Relaxed structures from a DFT study of EtCOOH adsorbed on bare NiSi(010), in the setting Pnma, whose b is the shortest axis

They can include metastable forms and reference structures, such as a clean host or a free molecule. Learned potentials proposed many of the starting structures, and made any amorphous part.

A slab (C3H6Ni40O2Si40), relaxed in r2SCAN+rVV10 with the first 32 atoms held:
91
Lattice="10.1792 0 0 0 11.0949 0 0 0 28" pbc="T T F"
Si 4.181 0.468 5
Si 9.271 0.468 5
Si 1.636 2.305 5
Si 6.726 2.305 5
Ni 5.048 3.819 5
Ni 10.138 3.819 5
Ni 2.503 4.502 5
Ni 7.593 4.502 5
Si 4.181 6.016 5
Si 9.271 6.016 5
Si 1.636 7.853 5
Si 6.726 7.853 5
Ni 5.048 9.367 5
Ni 10.138 9.367 5
Ni 2.503 10.049 5
Ni 7.593 10.049 5
Ni 2.586 1.046 6.674
Ni 7.676 1.046 6.674
Ni 0.041 1.728 6.674
Ni 5.131 1.728 6.674
Si 3.453 3.242 6.674
Si 8.543 3.242 6.674
Si 0.908 5.079 6.674
Si 5.998 5.079 6.674
Ni 2.586 6.593 6.674
Ni 7.676 6.593 6.674
Ni 0.041 7.276 6.674
Ni 5.131 7.276 6.674
Si 3.453 8.79 6.674
Si 8.543 8.79 6.674
Si 0.908 10.627 6.674
Si 5.998 10.627 6.674
Si 4.183 0.473 8.345
Si 9.255 0.484 8.347
Si 1.641 2.3 8.342
Ni 5.042 3.787 8.325
Ni 10.127 3.799 8.327
Ni 7.578 4.481 8.334
Si 4.172 5.976 8.317
Si 9.269 5.966 8.296
Si 1.632 7.895 8.311
Si 6.71 7.888 8.295
Ni 5.037 9.379 8.336
Ni 7.584 10.076 8.347
Si 6.743 2.281 8.369
Ni 2.479 4.475 8.391
Ni 10.124 9.393 8.369
Ni 2.494 10.069 8.357
Ni 2.559 6.591 9.934
Ni 7.658 6.594 9.892
Ni 0.021 7.255 9.918
Ni 2.592 1.069 10.04
Ni 0.048 1.738 9.996
Ni 5.147 1.706 10.032
Si 3.491 3.216 10.047
Si 0.834 5.086 10.038
Si 5.976 5.085 9.978
Ni 5.142 7.246 9.952
Si 3.475 8.745 9.991
Si 8.514 8.751 9.976
Si 6.045 10.629 10.039
Ni 7.704 1.094 10.124
Si 8.57 3.276 10.056
Si 0.898 10.675 10.063
Ni 2.462 4.537 11.474
Ni 7.525 4.594 11.53
Ni 5.072 9.281 11.518
Ni 10.083 9.3 11.482
Ni 2.482 9.986 11.51
Si 4.221 0.287 11.587
Si 1.601 2.439 11.63
Ni 4.996 3.89 11.574
Si 4.176 6.008 11.606
Si 9.219 6.099 11.634
Si 1.649 7.879 11.574
Ni 7.591 9.991 11.554
Si 9.327 0.386 11.722
Si 6.694 2.452 11.652
Ni 10.034 3.936 11.681
Si 6.824 7.829 11.656
O 1.279 1.599 13.066
C 10.096 1.394 13.282
O 9.545 2.765 13.323
H 8.571 2.724 13.361
H 10.099 9.754 14.107
C 9.871 0.756 14.639
H 1.422 10.552 14.586
H 8.79 0.679 14.799
C 0.352 10.49 14.793
H 0.085 1.458 15.382
H 0.218 10.114 15.808

A slab (C3H6Ni40O2Si40), relaxed in r2SCAN+rVV10 with the first 32 atoms held:
91
Lattice="10.1792 0 0 0 11.0949 0 0 0 28" pbc="T T F"
Si 4.181 0.468 5
Si 9.271 0.468 5
Si 1.636 2.305 5
Si 6.726 2.305 5
Ni 5.048 3.819 5
Ni 10.138 3.819 5
Ni 2.503 4.502 5
Ni 7.593 4.502 5
Si 4.181 6.016 5
Si 9.271 6.016 5
Si 1.636 7.853 5
Si 6.726 7.853 5
Ni 5.048 9.367 5
Ni 10.138 9.367 5
Ni 2.503 10.049 5
Ni 7.593 10.049 5
Ni 2.586 1.046 6.674
Ni 7.676 1.046 6.674
Ni 0.041 1.728 6.674
Ni 5.131 1.728 6.674
Si 3.453 3.242 6.674
Si 8.543 3.242 6.674
Si 0.908 5.079 6.674
Si 5.998 5.079 6.674
Ni 2.586 6.593 6.674
Ni 7.676 6.593 6.674
Ni 0.041 7.276 6.674
Ni 5.131 7.276 6.674
Si 3.453 8.79 6.674
Si 8.543 8.79 6.674
Si 0.908 10.627 6.674
Si 5.998 10.627 6.674
Ni 5.04 3.782 8.335
Ni 10.13 3.783 8.342
Ni 2.482 4.463 8.343
Si 4.173 5.937 8.263
Si 9.27 5.968 8.309
Si 1.602 7.905 8.283
Si 6.748 7.926 8.288
Ni 2.492 10.09 8.341
Ni 7.586 10.086 8.346
Si 4.169 0.497 8.36
Si 9.265 0.498 8.363
Si 1.649 2.265 8.383
Si 6.729 2.281 8.358
Ni 7.583 4.47 8.379
Ni 5.037 9.406 8.357
Ni 10.11 9.4 8.363
Ni 2.57 6.593 9.841
Ni 5.13 7.263 9.804
Ni 7.672 6.619 9.912
Ni 0.024 7.262 9.937
Si 3.412 8.726 9.931
Ni 5.132 1.706 10.041
Si 0.884 5.103 9.979
Si 5.971 5.136 9.967
Si 0.98 10.623 10.046
Ni 7.67 1.059 10.077
Ni 0.057 1.713 10.067
Si 8.547 3.213 10.081
Si 3.498 3.267 10.072
Si 8.508 8.798 10.055
Si 6.018 10.613 10.076
Ni 2.613 1.091 10.171
Si 9.314 0.221 11.53
Ni 7.528 4.57 11.492
Ni 2.49 4.669 11.509
Ni 0 9.248 11.512
Ni 4.972 9.179 11.452
Si 1.653 2.548 11.64
Ni 10.084 3.914 11.57
Ni 4.991 4.023 11.575
Si 9.266 6.033 11.619
Si 4.199 6.211 11.62
Si 1.745 7.76 11.643
Si 6.724 7.788 11.62
Ni 2.501 9.921 11.552
Si 4.233 0.272 11.692
Si 6.634 2.431 11.683
Ni 7.5 9.977 11.684
O 4.82 0.92 13.125
C 6.151 1.353 13.301
O 7 0.185 13.402
H 5.392 3.998 13.846
H 6.672 10.754 14.148
C 6.228 2.136 14.6
H 4.206 2.914 14.595
H 7.253 2.5 14.714
C 5.229 3.28 14.667
H 6.037 1.437 15.425
H 5.339 3.844 15.595

A slab (C3H6Ni40O2Si40), relaxed in r2SCAN+rVV10 with the first 32 atoms held:
91
Lattice="10.1792 0 0 0 11.0949 0 0 0 28" pbc="T T F"
Si 4.181 0.468 5
Si 9.271 0.468 5
Si 1.636 2.305 5
Si 6.726 2.305 5
Ni 5.048 3.819 5
Ni 10.138 3.819 5
Ni 2.503 4.502 5
Ni 7.593 4.502 5
Si 4.181 6.016 5
Si 9.271 6.016 5
Si 1.636 7.853 5
Si 6.726 7.853 5
Ni 5.048 9.367 5
Ni 10.138 9.367 5
Ni 2.503 10.049 5
Ni 7.593 10.049 5
Ni 2.586 1.046 6.674
Ni 7.676 1.046 6.674
Ni 0.041 1.728 6.674
Ni 5.131 1.728 6.674
Si 3.453 3.242 6.674
Si 8.543 3.242 6.674
Si 0.908 5.079 6.674
Si 5.998 5.079 6.674
Ni 2.586 6.593 6.674
Ni 7.676 6.593 6.674
Ni 0.041 7.276 6.674
Ni 5.131 7.276 6.674
Si 3.453 8.79 6.674
Si 8.543 8.79 6.674
Si 0.908 10.627 6.674
Si 5.998 10.627 6.674
Si 4.188 5.852 8.195
Si 9.265 5.853 8.194
Si 1.634 8.025 8.19
Si 6.719 8.024 8.205
Ni 2.489 10.138 8.338
Si 4.181 0.556 8.4
Si 9.27 0.569 8.441
Si 1.611 2.23 8.384
Si 6.712 2.207 8.416
Ni 5.029 3.725 8.386
Ni 10.117 3.727 8.375
Ni 2.469 4.409 8.352
Ni 7.565 4.4 8.366
Ni 5.011 9.48 8.395
Ni 10.107 9.466 8.367
Ni 7.571 10.15 8.384
Ni 2.586 6.612 9.603
Ni 7.677 6.613 9.643
Ni 0.038 7.251 9.627
Ni 5.118 7.273 9.641
Si 0.892 5.151 9.913
Si 5.975 5.181 9.91
Si 3.395 8.723 9.937
Si 8.512 8.71 9.908
Ni 2.567 1.085 10.09
Ni 7.633 1.08 10.224
Ni 5.064 1.696 10.221
Si 3.43 3.302 10.158
Si 8.633 3.285 10.172
Si 1.026 10.527 10.185
Si 5.945 10.61 10.23
Ni 0.051 1.654 10.282
Si 6.679 2.768 11.529
Ni 2.466 4.93 11.505
Ni 7.593 4.903 11.48
Ni 10.111 8.936 11.477
Ni 4.975 8.991 11.519
Si 9.237 0.007 11.569
Ni 10.153 4.098 11.604
Ni 4.965 4.166 11.556
Si 9.404 6.332 11.579
Si 4.266 6.4 11.591
Si 1.679 7.358 11.576
Si 6.782 7.507 11.564
Ni 7.507 9.723 11.569
Si 3.985 0.144 11.748
Ni 2.42 9.575 11.708
Si 1.699 2.595 11.773
O 2.291 1.877 13.141
H 4.863 2.498 13.196
C 3.497 1.138 13.44
H 2.411 9.488 13.585
O 4.473 1.992 13.933
H 1.18 10.787 13.863
C 2.062 10.297 14.275
C 3.17 0.183 14.579
H 4.092 10.758 14.849
H 1.756 9.739 15.161
H 2.889 0.814 15.428

A slab (C3H6Ni40O2Si40), relaxed in r2SCAN+rVV10 with the first 32 atoms held:
91
Lattice="10.1792 0 0 0 11.0949 0 0 0 28" pbc="T T F"
Si 4.181 0.468 5
Si 9.271 0.468 5
Si 1.636 2.305 5
Si 6.726 2.305 5
Ni 5.048 3.819 5
Ni 10.138 3.819 5
Ni 2.503 4.502 5
Ni 7.593 4.502 5
Si 4.181 6.016 5
Si 9.271 6.016 5
Si 1.636 7.853 5
Si 6.726 7.853 5
Ni 5.048 9.367 5
Ni 10.138 9.367 5
Ni 2.503 10.049 5
Ni 7.593 10.049 5
Ni 2.586 1.046 6.674
Ni 7.676 1.046 6.674
Ni 0.041 1.728 6.674
Ni 5.131 1.728 6.674
Si 3.453 3.242 6.674
Si 8.543 3.242 6.674
Si 0.908 5.079 6.674
Si 5.998 5.079 6.674
Ni 2.586 6.593 6.674
Ni 7.676 6.593 6.674
Ni 0.041 7.276 6.674
Ni 5.131 7.276 6.674
Si 3.453 8.79 6.674
Si 8.543 8.79 6.674
Si 0.908 10.627 6.674
Si 5.998 10.627 6.674
Si 9.256 0.462 8.328
Si 6.735 2.294 8.344
Ni 5.043 3.795 8.328
Ni 10.128 3.797 8.344
Ni 2.492 4.485 8.342
Si 4.172 5.979 8.301
Si 9.261 5.975 8.311
Si 1.639 7.868 8.315
Si 6.713 7.896 8.309
Ni 10.129 9.367 8.321
Ni 7.574 10.073 8.349
Si 4.175 0.485 8.351
Si 1.645 2.296 8.359
Ni 7.569 4.479 8.379
Ni 5.033 9.4 8.391
Ni 2.501 10.065 8.355
Ni 7.644 6.613 9.925
Ni 0.049 7.248 9.925
Ni 5.112 7.26 9.944
Ni 0.015 1.702 9.996
Ni 5.167 1.718 10.019
Si 3.5 3.247 10.038
Si 8.55 3.229 10.045
Si 0.912 5.087 10.009
Si 5.931 5.086 10.011
Ni 2.591 6.576 9.966
Si 3.423 8.741 10
Si 8.551 8.748 9.978
Si 0.928 10.616 10.013
Ni 2.591 1.077 10.078
Ni 7.678 1.084 10.062
Si 6.016 10.677 10.084
Ni 7.552 4.603 11.451
Ni 10.14 9.265 11.509
Ni 4.987 9.35 11.504
Ni 2.45 9.978 11.539
Ni 7.585 9.976 11.531
Si 9.332 0.267 11.579
Si 1.553 2.431 11.569
Ni 10.069 3.898 11.56
Ni 2.481 4.514 11.56
Si 4.213 5.976 11.623
Si 9.276 6.039 11.609
Si 6.727 7.887 11.588
Si 4.127 0.391 11.663
Ni 4.999 3.789 11.719
Si 1.681 7.826 11.662
Si 6.822 2.483 11.771
O 4.232 1.394 13.084
C 4.538 2.663 13.122
H 7.606 1.011 13.292
O 7.113 1.843 13.269
H 2.505 4.102 14.405
C 4.488 3.212 14.517
H 5.004 4.172 14.542
H 2.507 2.421 14.954
C 3.045 3.369 15.008
H 5.029 2.508 15.157
H 3.045 3.71 16.044

A slab (C3H6Ni40O2Si40), relaxed in r2SCAN+rVV10 with the first 32 atoms held:
91
Lattice="10.1792 0 0 0 11.0949 0 0 0 28" pbc="T T F"
Si 4.181 0.468 5
Si 9.271 0.468 5
Si 1.636 2.305 5
Si 6.726 2.305 5
Ni 5.048 3.819 5
Ni 10.138 3.819 5
Ni 2.503 4.502 5
Ni 7.593 4.502 5
Si 4.181 6.016 5
Si 9.271 6.016 5
Si 1.636 7.853 5
Si 6.726 7.853 5
Ni 5.048 9.367 5
Ni 10.138 9.367 5
Ni 2.503 10.049 5
Ni 7.593 10.049 5
Ni 2.586 1.046 6.674
Ni 7.676 1.046 6.674
Ni 0.041 1.728 6.674
Ni 5.131 1.728 6.674
Si 3.453 3.242 6.674
Si 8.543 3.242 6.674
Si 0.908 5.079 6.674
Si 5.998 5.079 6.674
Ni 2.586 6.593 6.674
Ni 7.676 6.593 6.674
Ni 0.041 7.276 6.674
Ni 5.131 7.276 6.674
Si 3.453 8.79 6.674
Si 8.543 8.79 6.674
Si 0.908 10.627 6.674
Si 5.998 10.627 6.674
Si 1.614 2.295 8.337
Ni 5.039 3.773 8.349
Ni 7.575 4.462 8.337
Si 4.181 5.952 8.29
Si 9.263 5.958 8.279
Si 1.63 7.927 8.275
Si 6.713 7.911 8.286
Ni 2.491 10.091 8.337
Si 4.202 0.494 8.357
Si 9.268 0.517 8.391
Si 6.727 2.26 8.395
Ni 10.121 3.786 8.351
Ni 2.486 4.464 8.369
Ni 5.033 9.404 8.366
Ni 10.121 9.42 8.37
Ni 7.594 10.092 8.351
Ni 2.581 6.61 9.857
Ni 7.668 6.591 9.856
Ni 0.047 7.268 9.866
Ni 5.119 7.26 9.889
Ni 2.598 1.068 9.959
Si 0.873 5.14 9.965
Si 5.979 5.109 9.971
Si 8.525 8.731 9.958
Si 3.418 8.766 9.978
Si 6.025 10.655 10.047
Ni 0.053 1.702 10.126
Ni 5.116 1.706 10.13
Si 3.469 3.23 10.076
Si 8.58 3.263 10.071
Si 0.923 10.647 10.105
Ni 7.691 1.084 10.174
Ni 5.04 9.264 11.442
Ni 2.456 4.633 11.465
Ni 7.572 4.658 11.52
Ni 10.083 9.224 11.486
Ni 7.54 9.908 11.523
Si 1.656 2.488 11.637
Si 6.728 2.553 11.627
Ni 4.998 3.946 11.569
Ni 10.107 3.965 11.559
Si 4.192 6.082 11.608
Si 9.308 6.127 11.632
Si 1.689 7.823 11.592
Si 6.76 7.758 11.607
Ni 2.457 9.977 11.603
Si 4.202 0.288 11.717
Si 9.251 0.283 11.766
C 2.87 0.462 13.003
O 2.056 1.587 13.008
O 9.425 0.887 13.288
H 0.149 1.107 13.56
H 3.478 9.991 14.302
C 2.931 10.935 14.369
H 1.911 10.694 14.694
H 4.633 0.969 15.1
C 3.6 0.767 15.39
H 3.071 1.718 15.453
H 3.604 0.305 16.378

The free adsorbate (C3H6O2), relaxed in r2SCAN+rVV10:
11
C3H6O2
C 0.468 -1.245 0.534
C -0.29 0.058 0.354
C 0.123 0.8 -0.898
O 0.979 0.446 -1.656
O -0.555 1.956 -1.133
H 0.155 -1.748 1.449
H 0.29 -1.912 -0.308
H 1.54 -1.062 0.584
H -1.371 -0.117 0.309
H -0.128 0.728 1.206
H -1.212 2.095 -0.442

A slab (C3H6Ni40O2Si40), relaxed in rev-vdW-DF2 with the first 32 atoms held:
91
Lattice="10.2708 0 0 0 11.1947 0 0 0 28.252" pbc="T T F"
Si 4.219 0.472 5.045
Si 9.354 0.472 5.045
Si 1.651 2.326 5.045
Si 6.787 2.326 5.045
Ni 5.093 3.853 5.045
Ni 10.229 3.853 5.045
Ni 2.526 4.543 5.045
Ni 7.661 4.543 5.045
Si 4.219 6.07 5.045
Si 9.354 6.07 5.045
Si 1.651 7.924 5.045
Si 6.787 7.924 5.045
Ni 5.093 9.451 5.045
Ni 10.229 9.451 5.045
Ni 2.526 10.139 5.045
Ni 7.661 10.139 5.045
Ni 2.609 1.055 6.734
Ni 7.745 1.055 6.734
Ni 0.041 1.744 6.734
Ni 5.177 1.744 6.734
Si 3.484 3.271 6.734
Si 8.62 3.271 6.734
Si 0.916 5.125 6.734
Si 6.052 5.125 6.734
Ni 2.609 6.652 6.734
Ni 7.745 6.652 6.734
Ni 0.041 7.341 6.734
Ni 5.177 7.341 6.734
Si 3.484 8.869 6.734
Si 8.62 8.869 6.734
Si 0.916 10.723 6.734
Si 6.052 10.723 6.734
Si 4.207 0.477 8.414
Si 9.324 0.486 8.416
Si 1.643 2.322 8.411
Si 6.793 2.304 8.436
Ni 5.085 3.827 8.391
Ni 10.215 3.84 8.398
Ni 7.643 4.522 8.405
Si 4.194 6.038 8.393
Si 9.338 6.03 8.376
Si 6.757 7.948 8.375
Si 1.632 7.955 8.39
Ni 5.079 9.463 8.406
Ni 10.212 9.477 8.441
Ni 2.513 10.153 8.426
Ni 7.647 10.16 8.418
Ni 2.498 4.516 8.461
Ni 2.577 6.652 10.037
Ni 7.719 6.657 9.996
Ni 0.016 7.317 10.017
Ni 5.179 7.305 10.048
Ni 2.615 1.084 10.117
Ni 0.045 1.75 10.071
Ni 5.193 1.72 10.101
Si 3.534 3.25 10.12
Si 8.651 3.304 10.133
Si 0.851 5.128 10.125
Si 6.036 5.123 10.065
Si 3.511 8.829 10.075
Si 8.593 8.833 10.063
Si 6.1 10.728 10.117
Si 0.916 10.771 10.138
Ni 7.77 1.108 10.201
Ni 2.482 4.554 11.577
Ni 7.589 4.609 11.629
Ni 5.107 9.391 11.614
Ni 10.172 9.402 11.571
Ni 2.51 10.086 11.602
Ni 7.654 10.09 11.649
Si 4.252 0.322 11.699
Si 1.604 2.444 11.723
Ni 5.042 3.914 11.672
Si 4.201 6.046 11.719
Si 9.292 6.129 11.738
Si 1.653 7.968 11.682
Si 9.401 0.396 11.811
Si 6.742 2.447 11.768
Ni 10.126 3.962 11.773
Si 6.855 7.922 11.755
O 1.267 1.598 13.173
C 10.17 1.4 13.385
H 8.626 2.734 13.429
O 9.614 2.778 13.426
H 10.189 9.845 14.203
C 9.933 0.754 14.743
H 1.412 10.656 14.732
H 8.842 0.669 14.891
C 0.329 10.586 14.909
H 0.043 1.463 15.498
H 0.167 10.203 15.926

A slab (C3H6Ni40O2Si40), relaxed in vdW-DF2 with the first 32 atoms held:
91
Lattice="10.5823 0 0 0 11.5342 0 0 0 29.1088" pbc="T T F"
Si 4.347 0.486 5.198
Si 9.638 0.486 5.198
Si 1.701 2.396 5.198
Si 6.992 2.396 5.198
Ni 5.248 3.97 5.198
Ni 10.54 3.97 5.198
Ni 2.602 4.68 5.198
Ni 7.894 4.68 5.198
Si 4.347 6.254 5.198
Si 9.638 6.254 5.198
Si 1.701 8.164 5.198
Si 6.992 8.164 5.198
Ni 5.248 9.738 5.198
Ni 10.54 9.738 5.198
Ni 2.602 10.447 5.198
Ni 7.894 10.447 5.198
Ni 2.688 1.087 6.938
Ni 7.98 1.087 6.938
Ni 0.043 1.796 6.938
Ni 5.334 1.796 6.938
Si 3.59 3.37 6.938
Si 8.881 3.37 6.938
Si 0.944 5.28 6.938
Si 6.236 5.28 6.938
Ni 2.688 6.854 6.938
Ni 7.98 6.854 6.938
Ni 0.043 7.564 6.938
Ni 5.334 7.564 6.938
Si 3.59 9.138 6.938
Si 8.881 9.138 6.938
Si 0.944 11.048 6.938
Si 6.236 11.048 6.938
Si 4.323 0.46 8.635
Si 9.593 0.469 8.635
Si 1.677 2.422 8.632
Ni 5.26 3.979 8.634
Ni 10.541 3.995 8.646
Si 4.303 6.217 8.643
Si 9.605 6.217 8.632
Si 1.665 8.192 8.646
Si 6.947 8.187 8.627
Si 6.995 2.402 8.669
Ni 2.593 4.633 8.714
Ni 7.893 4.647 8.653
Ni 5.253 9.769 8.656
Ni 10.54 9.781 8.699
Ni 2.611 10.418 8.669
Ni 7.895 10.43 8.666
Ni 0.03 1.776 10.319
Ni 7.925 6.892 10.328
Ni 10.574 7.514 10.346
Ni 2.684 1.145 10.369
Ni 5.342 1.746 10.35
Si 3.661 3.31 10.388
Si 8.927 3.364 10.397
Si 0.883 5.312 10.432
Si 6.229 5.313 10.362
Ni 2.629 6.874 10.375
Ni 5.303 7.494 10.366
Si 3.622 9.06 10.373
Si 8.857 9.071 10.367
Si 0.961 11.147 10.412
Si 6.299 11.104 10.398
Ni 7.992 1.18 10.497
Ni 10.497 9.75 11.822
Ni 5.209 4.019 11.938
Ni 2.559 4.618 11.856
Ni 7.827 4.679 11.891
Ni 5.262 9.742 11.876
Ni 2.607 10.413 11.859
Ni 7.905 10.422 11.925
Si 4.362 0.346 12.02
Si 1.627 2.502 12.021
Si 1.669 8.297 12.01
Si 9.68 0.401 12.129
Si 6.914 2.518 12.113
Ni 10.441 4.061 12.057
Si 4.283 6.14 12.053
Si 9.534 6.22 12.068
Si 7.014 8.269 12.077
O 1.272 1.63 13.468
C 10.481 1.405 13.716
O 9.907 2.816 13.777
H 8.932 2.77 13.864
H 10.572 10.183 14.645
C 10.283 0.776 15.101
H 1.471 11.035 15.104
H 9.205 0.671 15.273
C 0.401 10.953 15.303
H 0.08 1.501 15.829
H 0.267 10.618 16.333

A slab (C3H6Ni40O2Si40), relaxed in rev-vdW-DF2 with the first 32 atoms held:
91
Lattice="10.2708 0 0 0 11.1947 0 0 0 28.252" pbc="T T F"
Si 4.219 0.472 5.045
Si 9.354 0.472 5.045
Si 1.651 2.326 5.045
Si 6.787 2.326 5.045
Ni 5.093 3.853 5.045
Ni 10.229 3.853 5.045
Ni 2.526 4.543 5.045
Ni 7.661 4.543 5.045
Si 4.219 6.07 5.045
Si 9.354 6.07 5.045
Si 1.651 7.924 5.045
Si 6.787 7.924 5.045
Ni 5.093 9.451 5.045
Ni 10.229 9.451 5.045
Ni 2.526 10.139 5.045
Ni 7.661 10.139 5.045
Ni 2.609 1.055 6.734
Ni 7.745 1.055 6.734
Ni 0.041 1.744 6.734
Ni 5.177 1.744 6.734
Si 3.484 3.271 6.734
Si 8.62 3.271 6.734
Si 0.916 5.125 6.734
Si 6.052 5.125 6.734
Ni 2.609 6.652 6.734
Ni 7.745 6.652 6.734
Ni 0.041 7.341 6.734
Ni 5.177 7.341 6.734
Si 3.484 8.869 6.734
Si 8.62 8.869 6.734
Si 0.916 10.723 6.734
Si 6.052 10.723 6.734
Si 4.228 0.494 8.422
Si 1.614 2.32 8.403
Ni 5.082 3.816 8.416
Ni 10.207 3.829 8.422
Ni 2.507 4.507 8.441
Ni 7.641 4.506 8.409
Si 4.205 6.021 8.373
Si 9.331 6.027 8.362
Si 1.631 7.984 8.357
Si 6.758 7.965 8.369
Ni 5.074 9.484 8.435
Ni 10.209 9.502 8.442
Ni 2.51 10.173 8.405
Ni 7.66 10.174 8.417
Si 9.338 0.519 8.458
Si 6.775 2.284 8.463
Ni 2.622 1.083 10.029
Si 0.888 5.184 10.05
Ni 2.6 6.673 9.965
Ni 7.729 6.655 9.968
Ni 0.04 7.331 9.975
Ni 5.158 7.322 10.002
Si 8.604 8.815 10.044
Si 8.656 3.289 10.146
Si 6.038 5.147 10.061
Si 3.454 8.851 10.068
Si 6.087 10.749 10.115
Ni 7.758 1.098 10.247
Ni 0.049 1.712 10.199
Ni 5.162 1.718 10.198
Si 3.514 3.261 10.15
Si 0.943 10.746 10.173
Ni 5.079 9.381 11.541
Ni 10.198 3.985 11.648
Ni 2.477 4.65 11.563
Ni 7.637 4.665 11.619
Ni 10.171 9.343 11.575
Ni 7.606 10.015 11.617
Si 1.663 2.496 11.714
Si 6.78 2.542 11.746
Ni 5.047 3.966 11.669
Si 4.218 6.109 11.723
Si 9.376 6.147 11.737
Si 1.683 7.919 11.7
Si 6.801 7.863 11.717
Ni 2.475 10.079 11.698
Si 4.23 0.316 11.812
Si 9.322 0.304 11.86
C 2.886 0.475 13.104
O 2.057 1.594 13.108
O 9.504 0.914 13.395
H 0.151 1.135 13.657
H 3.542 10.119 14.417
C 2.979 11.063 14.481
H 1.959 10.808 14.827
H 4.686 1.034 15.177
C 3.652 0.818 15.485
H 3.107 1.77 15.549
H 3.677 0.364 16.485

A slab (C3H6Ni40O2Si40), relaxed in vdW-DF2 with the first 32 atoms held:
91
Lattice="10.5823 0 0 0 11.5342 0 0 0 29.1088" pbc="T T F"
Si 4.347 0.486 5.198
Si 9.638 0.486 5.198
Si 1.701 2.396 5.198
Si 6.992 2.396 5.198
Ni 5.248 3.97 5.198
Ni 10.54 3.97 5.198
Ni 2.602 4.68 5.198
Ni 7.894 4.68 5.198
Si 4.347 6.254 5.198
Si 9.638 6.254 5.198
Si 1.701 8.164 5.198
Si 6.992 8.164 5.198
Ni 5.248 9.738 5.198
Ni 10.54 9.738 5.198
Ni 2.602 10.447 5.198
Ni 7.894 10.447 5.198
Ni 2.688 1.087 6.938
Ni 7.98 1.087 6.938
Ni 0.043 1.796 6.938
Ni 5.334 1.796 6.938
Si 3.59 3.37 6.938
Si 8.881 3.37 6.938
Si 0.944 5.28 6.938
Si 6.236 5.28 6.938
Ni 2.688 6.854 6.938
Ni 7.98 6.854 6.938
Ni 0.043 7.564 6.938
Ni 5.334 7.564 6.938
Si 3.59 9.138 6.938
Si 8.881 9.138 6.938
Si 0.944 11.048 6.938
Si 6.236 11.048 6.938
Si 4.351 0.47 8.643
Si 1.649 2.434 8.607
Si 4.314 6.218 8.638
Si 9.594 6.226 8.627
Si 1.664 8.211 8.618
Si 6.948 8.192 8.63
Ni 2.606 10.436 8.641
Si 9.614 0.496 8.679
Si 6.968 2.391 8.691
Ni 5.257 3.981 8.658
Ni 10.532 3.993 8.665
Ni 2.604 4.634 8.702
Ni 7.892 4.636 8.658
Ni 5.249 9.78 8.684
Ni 10.538 9.798 8.698
Ni 7.915 10.44 8.653
Ni 2.692 1.145 10.238
Ni 2.654 6.904 10.317
Ni 7.935 6.891 10.322
Ni 0.01 7.535 10.327
Si 8.864 9.058 10.349
Si 3.64 3.303 10.423
Si 8.924 3.332 10.407
Si 6.234 5.335 10.366
Si 0.921 5.373 10.351
Ni 5.285 7.526 10.357
Si 3.557 9.093 10.377
Si 1.006 11.12 10.424
Si 6.297 11.112 10.356
Ni 7.98 1.162 10.516
Ni 0.038 1.729 10.459
Ni 5.309 1.732 10.467
Ni 2.564 4.709 11.815
Ni 10.487 9.738 11.817
Ni 5.224 9.768 11.806
Ni 5.227 4.042 11.929
Ni 10.525 4.054 11.898
Ni 7.88 4.704 11.882
Ni 7.844 10.365 11.881
Si 1.703 2.555 11.997
Si 1.664 8.271 12.027
Ni 2.56 10.408 11.983
Si 6.97 2.583 12.096
Si 4.311 6.17 12.05
Si 9.623 6.19 12.064
Si 6.944 8.24 12.052
Si 4.328 0.349 12.152
Si 9.574 0.33 12.184
C 2.997 0.562 13.448
O 2.116 1.657 13.403
O 9.738 0.981 13.72
H 0.058 1.182 14.027
H 3.67 10.61 14.834
C 3.08 11.53 14.854
H 2.071 11.26 15.19
H 4.732 1.242 15.566
C 3.708 0.998 15.859
H 3.131 1.923 15.897
H 3.73 0.562 16.86
